Relaxed structures: P42/nmc Zn3P2(001) on Cmcm DyCl3(001)

1 cell of Zn3P2(001) on 3 of DyCl3(001), with [010] along [310]; the film is strained by +4.3% and +0.2% in the plane and −2.1% along its normal. The learned potential PET-MAD placed the film on the substrate, for up to three pairs of terminations. DFT then relaxed up to 6 Å on each side of the interface, with the rest of the substrate held and the rest of the film rigid, and the same atoms of each slab alone.

The interface (45 Cl, 15 Dy, 32 P and 48 Zn atoms), relaxed in r2SCAN+rVV10:
140
Lattice="5.6654 5.8993 0 -5.6654 5.8993 0 0 0 60.48" pbc="T T F"
Cl -1.891 3.868 7.296
Cl 1.886 3.868 7.296
Cl -0.002 9.767 7.296
Cl -3.779 6.902 8.835
Cl -0.002 6.902 8.835
Cl 3.775 6.902 8.835
Dy -0.004 2.907 8.97
Dy -1.892 8.806 8.97
Dy 1.885 8.806 8.97
Cl -1.89 4.179 10.512
Cl 1.886 4.179 10.512
Cl -0.002 10.078 10.512
Cl 0.001 1.736 11.628
Cl -1.887 7.636 11.628
Cl 1.89 7.636 11.628
Dy -1.889 3.03 13.196
Dy 1.889 3.03 13.196
Cl -3.777 4.886 13.196
Cl 0 4.886 13.196
Cl 3.777 4.886 13.196
Dy 0 8.929 13.196
Cl 0 1.742 14.748
Cl -1.889 7.641 14.748
Cl 1.889 7.641 14.748
Cl -1.888 4.157 15.875
Cl 1.888 4.157 15.875
Cl 0 10.056 15.875
Dy 0 2.869 17.427
Cl -3.777 6.913 17.427
Cl 0 6.913 17.427
Cl 3.777 6.913 17.427
Dy -1.888 8.768 17.427
Dy 1.888 8.768 17.427
Cl -1.888 4.157 18.98
Cl 1.888 4.157 18.98
Cl 0 10.056 18.98
Cl 0 1.742 20.107
Cl -1.889 7.641 20.107
Cl 1.889 7.641 20.107
Dy -1.889 3.03 21.659
Dy 1.889 3.03 21.659
Cl -3.777 4.886 21.659
Cl 0 4.886 21.659
Cl 3.777 4.886 21.659
Dy 0 8.929 21.659
Cl 0 1.727 23.236
Cl -1.885 7.638 23.242
Cl 1.891 7.636 23.238
Cl -1.879 4.189 24.321
Cl 1.867 4.185 24.31
Cl 0.017 10.096 24.306
Dy -0.021 2.881 25.848
Dy -1.884 8.845 25.81
Dy 1.912 8.818 25.841
Cl 3.767 6.869 26.011
Cl -3.747 6.933 26.066
Cl -0.005 6.954 26.06
Cl -1.885 3.851 27.534
Cl 1.862 3.99 27.476
Cl 0.014 9.884 27.491
Zn 5.107 5.43 29.719
Zn 2.238 2.699 29.77
P 0.846 1.107 30.338
P 3.701 4.046 30.689
Zn -3.668 5.848 32.045
Zn -0.284 2.256 32.055
Zn 2.554 5.209 32.371
Zn -0.82 8.785 32.374
P 0.732 4.027 33.214
P -1.992 6.962 33.224
P 3.71 7.037 33.231
P 0.997 9.974 33.212
Zn 2.406 2.743 34.392
Zn 4.984 5.354 34.39
Zn -0.367 5.743 34.425
Zn 2.087 8.255 34.424
Zn -0.572 2.601 34.932
Zn -3.369 5.491 34.931
P 3.697 4.048 35.943
P 0.863 1.097 35.969
P 0.864 6.999 36.048
P -1.969 4.048 36.072
Zn 2.295 5.499 37.112
Zn -0.57 8.495 37.116
Zn 2.1 2.363 37.482
Zn 5.285 5.734 37.483
Zn -0.735 5.319 37.596
Zn 2.454 8.682 37.596
P 0.921 4.02 38.753
P -1.939 7.049 38.758
P 3.663 6.953 38.757
P 0.804 9.982 38.756
Zn -0.759 2.757 39.915
Zn -3.186 5.351 39.919
Zn 2.064 5.701 40.027
Zn -0.348 8.305 40.033
Zn 2.303 2.592 40.398
Zn 5.082 5.519 40.4
P 0.864 1.104 41.466
P -1.968 4.053 41.479
P 3.696 4.052 41.564
P 0.864 7.002 41.576
Zn -0.586 5.523 42.643
Zn 2.303 8.492 42.641
Zn -0.346 2.404 43.012
Zn -3.598 5.7 43.014
Zn 2.479 5.348 43.124
Zn -0.757 8.654 43.127
P 0.802 4.082 44.289
P -2.001 6.954 44.289
P 3.726 7.046 44.285
P 0.923 9.92 44.288
Zn 2.452 2.781 45.45
Zn 4.933 5.317 45.447
Zn -0.379 5.734 45.562
Zn 2.102 8.264 45.559
Zn -0.575 2.595 45.929
Zn -3.375 5.5 45.931
P 0.86 1.099 46.997
P 3.696 4.047 47.012
P -1.972 4.05 47.095
P 0.864 6.999 47.111
Zn 2.285 5.486 48.119
Zn -0.567 8.501 48.121
Zn 2.084 2.346 48.609
Zn -0.69 5.351 48.627
Zn 5.299 5.751 48.605
Zn 2.41 8.644 48.625
P 0.982 4.065 49.831
P -1.951 7.033 49.819
P 3.676 6.969 49.82
P 0.738 9.932 49.827
Zn -0.807 2.865 50.668
Zn -3.145 5.242 50.659
Zn 2.021 5.814 50.955
Zn -0.294 8.182 50.959
P -1.976 4.063 52.365
P 0.868 6.997 52.63
Zn -0.616 5.528 53.207
Zn 2.291 8.532 53.193

The strained slab of P42/nmc Zn3P2(001) alone (32 P and 48 Zn atoms), relaxed in r2SCAN+rVV10:
80
Lattice="5.6654 5.8993 0 -5.6654 5.8993 0 0 0 38.4" pbc="T T F"
Zn 2.295 2.623 7.474
Zn 5.064 5.526 7.497
P 0.878 1.098 8.069
P 3.692 4.056 8.296
Zn -0.272 2.285 9.757
Zn -3.631 5.827 9.764
Zn 2.529 5.203 10.025
Zn -0.835 8.763 10.013
P 0.74 4.035 10.907
P -1.975 6.965 10.913
P 3.709 7.025 10.87
P 0.978 9.953 10.859
Zn 4.956 5.326 12.049
Zn 2.393 2.721 12.088
Zn -0.396 5.716 12.143
Zn 2.051 8.209 12.064
Zn -0.633 2.527 12.61
Zn -3.445 5.41 12.623
P 0.865 1.09 13.629
P 3.7 4.04 13.608
P -1.963 4.041 13.727
P 0.871 6.992 13.717
Zn 2.301 5.492 14.781
Zn -0.563 8.489 14.785
Zn 2.106 2.356 15.151
Zn 5.292 5.727 15.152
Zn -0.729 5.312 15.264
Zn 2.461 8.675 15.265
P 0.927 4.013 16.422
P 3.669 6.946 16.425
P -1.932 7.042 16.426
P 0.81 9.975 16.425
Zn -0.753 2.75 17.584
Zn -3.179 5.344 17.588
Zn 2.071 5.694 17.696
Zn -0.342 8.298 17.702
Zn 2.31 2.585 18.067
Zn 5.088 5.513 18.069
P 0.87 1.097 19.134
P -1.962 4.046 19.147
P 3.703 4.045 19.233
P 0.87 6.995 19.245
Zn -0.58 5.516 20.311
Zn 2.309 8.485 20.31
Zn -0.34 2.397 20.681
Zn -3.591 5.693 20.683
Zn 2.485 5.341 20.793
Zn -0.751 8.647 20.796
P 0.809 4.076 21.958
P -1.995 6.947 21.958
P 3.733 7.039 21.954
P 0.929 9.913 21.957
Zn 2.458 2.774 23.119
Zn 4.939 5.31 23.116
Zn -0.372 5.728 23.231
Zn 2.108 8.257 23.228
Zn -0.569 2.588 23.598
Zn -3.369 5.493 23.6
P 0.866 1.092 24.666
P 3.703 4.04 24.68
P -1.966 4.043 24.764
P 0.871 6.992 24.78
Zn 2.292 5.479 25.787
Zn -0.56 8.495 25.79
Zn 2.09 2.339 26.277
Zn -0.684 5.345 26.296
Zn 5.305 5.744 26.274
Zn 2.416 8.637 26.294
P 0.989 4.059 27.5
P -1.945 7.026 27.488
P 3.683 6.962 27.489
P 0.744 9.926 27.496
Zn -0.8 2.858 28.337
Zn -3.139 5.235 28.328
Zn 2.027 5.807 28.624
Zn -0.288 8.176 28.628
P -1.97 4.056 30.034
P 0.875 6.99 30.299
Zn -0.61 5.521 30.876
Zn 2.297 8.526 30.862

The interface (45 Cl, 15 Dy, 32 P and 48 Zn atoms), relaxed in r2SCAN+rVV10:
140
Lattice="5.6654 5.8993 0 -5.6654 5.8993 0 0 0 60.48" pbc="T T F"
Cl -1.891 3.868 7.482
Cl 1.886 3.868 7.482
Cl -0.002 9.767 7.482
Cl -3.779 6.902 9.021
Cl -0.002 6.902 9.021
Cl 3.775 6.902 9.021
Dy -0.004 2.907 9.156
Dy -1.892 8.806 9.156
Dy 1.885 8.806 9.156
Cl -1.89 4.179 10.699
Cl 1.886 4.179 10.699
Cl -0.002 10.078 10.699
Cl 0.001 1.736 11.814
Cl -1.887 7.636 11.814
Cl 1.89 7.636 11.814
Dy -1.889 3.03 13.382
Dy 1.889 3.03 13.382
Cl -3.777 4.886 13.382
Cl 0 4.886 13.382
Cl 3.777 4.886 13.382
Dy 0 8.929 13.382
Cl 0 1.742 14.934
Cl -1.889 7.641 14.934
Cl 1.889 7.641 14.934
Cl -1.888 4.157 16.061
Cl 1.888 4.157 16.061
Cl 0 10.056 16.061
Dy 0 2.869 17.613
Cl -3.777 6.913 17.613
Cl 0 6.913 17.613
Cl 3.777 6.913 17.613
Dy -1.888 8.768 17.613
Dy 1.888 8.768 17.613
Cl -1.888 4.157 19.166
Cl 1.888 4.157 19.166
Cl 0 10.056 19.166
Cl 0 1.742 20.293
Cl -1.889 7.641 20.293
Cl 1.889 7.641 20.293
Dy -1.889 3.03 21.845
Dy 1.889 3.03 21.845
Cl -3.777 4.886 21.845
Cl 0 4.886 21.845
Cl 3.777 4.886 21.845
Dy 0 8.929 21.845
Cl 0.001 1.732 23.425
Cl -1.886 7.631 23.421
Cl 1.889 7.622 23.42
Cl -1.909 4.179 24.504
Cl 1.904 4.188 24.487
Cl 0.011 10.081 24.504
Dy 0.006 2.928 25.993
Dy -1.866 8.806 26.022
Dy 1.867 8.764 26.029
Cl -3.78 6.936 26.24
Cl -0.012 6.856 26.194
Cl 3.805 6.915 26.243
Cl -1.917 3.951 27.679
Cl 1.903 3.963 27.665
Cl 0.007 9.735 27.713
Zn -1.548 2.621 29.935
Zn 1.323 5.357 29.956
P 2.744 6.921 30.537
P -0.068 3.936 30.877
Zn 3.863 5.778 32.274
Zn 1.631 8.036 32.284
Zn 1.051 2.798 32.592
Zn -1.199 5.082 32.585
P -3.018 3.905 33.443
P 2.861 3.997 33.433
P -0.124 0.985 33.458
P -0.042 6.909 33.456
Zn -4.162 5.617 34.591
Zn -1.669 8.174 34.584
Zn -1.349 2.666 34.682
Zn 1.188 5.226 34.677
Zn 4.166 5.42 35.155
Zn 1.342 8.354 35.154
P -2.91 6.896 36.172
P -0.076 9.84 36.213
P -0.077 3.946 36.273
P 2.757 6.891 36.273
Zn 1.353 2.446 37.337
Zn -1.511 5.443 37.341
Zn -4.507 5.209 37.707
Zn -1.322 8.581 37.708
Zn -1.677 2.266 37.821
Zn 1.513 5.63 37.821
P -0.021 0.967 38.978
P 2.722 3.901 38.982
P -2.88 3.996 38.982
P -0.138 6.929 38.981
Zn 3.965 5.603 40.14
Zn 1.538 8.198 40.144
Zn 1.123 2.648 40.252
Zn -1.29 5.252 40.258
Zn -4.303 5.439 40.623
Zn -1.525 8.366 40.625
P 2.756 6.899 41.703
P -0.078 9.849 41.69
P -0.078 3.95 41.801
P -2.911 6.898 41.789
Zn -1.528 2.47 42.867
Zn 1.361 5.439 42.866
Zn 4.378 5.251 43.237
Zn 1.127 8.547 43.239
Zn 1.537 2.295 43.349
Zn -1.699 5.601 43.352
P -0.139 1.03 44.514
P -2.942 3.901 44.514
P 2.785 3.994 44.51
P -0.019 6.867 44.513
Zn -4.155 5.627 45.675
Zn -1.674 8.164 45.672
Zn -1.32 2.682 45.787
Zn 1.16 5.211 45.784
Zn 4.149 5.442 46.154
Zn 1.349 8.347 46.156
P -2.91 6.894 47.236
P -0.082 9.845 47.222
P -0.077 3.946 47.336
P 2.752 6.896 47.32
Zn 1.427 2.532 48.31
Zn -1.431 5.507 48.406
Zn -4.424 5.222 48.753
Zn -1.284 8.547 48.804
Zn -1.69 2.347 48.852
Zn 1.533 5.732 48.956
P -0.07 0.995 49.962
P 2.669 3.929 50.028
P -2.821 4.016 50.069
P -0.135 6.898 50.107
Zn 4.562 5.024 50.863
Zn 1.015 8.777 50.961
Zn 1.611 2.109 51.1
Zn -1.891 5.823 51.266
Zn -2.105 8.985 52.436
Zn -4.914 5.997 52.486
P -0.045 9.814 52.779
P -2.943 6.955 53.023

The strained slab of P42/nmc Zn3P2(001) alone (32 P and 48 Zn atoms), relaxed in r2SCAN+rVV10:
80
Lattice="5.6654 5.8993 0 -5.6654 5.8993 0 0 0 35.84" pbc="T T F"
P 2.821 6.906 6.636
Zn 1.715 4.993 6.819
P -0.189 3.874 6.852
Zn -0.789 1.724 7.323
Zn 1.696 7.953 8.415
Zn 3.745 5.684 8.546
Zn -1.138 5.016 8.68
Zn 0.999 2.974 8.763
P -0.107 1.004 9.633
P -3.006 3.887 9.557
P -0.015 6.862 9.594
P 2.866 3.909 9.724
Zn -4.09 5.616 10.705
Zn -1.595 8.083 10.806
Zn -1.372 2.702 10.867
Zn 1.186 5.245 10.898
Zn 1.366 8.405 11.27
Zn 4.144 5.422 11.375
P -2.919 6.86 12.346
P -0.072 3.929 12.449
P 2.737 6.918 12.432
P -0.078 9.838 12.371
Zn 1.358 2.43 13.513
Zn -1.506 5.426 13.516
Zn -4.502 5.193 13.883
Zn -1.317 8.564 13.883
Zn -1.672 2.249 13.996
Zn 1.518 5.613 13.996
P -0.016 0.951 15.153
P 2.727 3.884 15.157
P -2.875 3.98 15.158
P -0.133 6.913 15.157
Zn 3.97 5.587 16.316
Zn 1.543 8.181 16.32
Zn 1.128 2.632 16.428
Zn -1.285 5.236 16.433
Zn -4.298 5.422 16.799
Zn -1.52 8.35 16.801
P 2.761 6.883 17.879
P -0.073 9.833 17.866
P -0.073 3.933 17.977
P -2.905 6.882 17.965
Zn -1.523 2.454 19.043
Zn 1.367 5.422 19.042
Zn 4.383 5.234 19.413
Zn 1.131 8.53 19.415
Zn 1.542 2.279 19.525
Zn -1.694 5.585 19.527
P -0.134 1.013 20.689
P -2.937 3.885 20.69
P 2.79 3.977 20.686
P -0.014 6.851 20.689
Zn -1.669 8.147 21.847
Zn -4.15 5.611 21.851
Zn -1.315 2.665 21.963
Zn 1.165 5.195 21.96
Zn 4.154 5.425 22.33
Zn 1.354 8.33 22.332
P -2.905 6.877 23.412
P -0.077 9.828 23.397
P -0.072 3.929 23.511
P 2.757 6.88 23.496
Zn 1.432 2.515 24.486
Zn -1.425 5.49 24.581
Zn -4.419 5.206 24.929
Zn -1.685 2.331 25.028
Zn -1.28 8.531 24.98
Zn 1.538 5.715 25.132
P -0.065 0.979 26.137
P 2.674 3.912 26.203
P -2.816 3.999 26.244
P -0.13 6.882 26.283
Zn 4.567 5.008 27.038
Zn 1.02 8.76 27.137
Zn 1.616 2.092 27.276
Zn -1.886 5.807 27.441
Zn -2.1 8.968 28.612
Zn -4.909 5.981 28.662
P -0.04 9.797 28.954
P -2.938 6.939 29.198
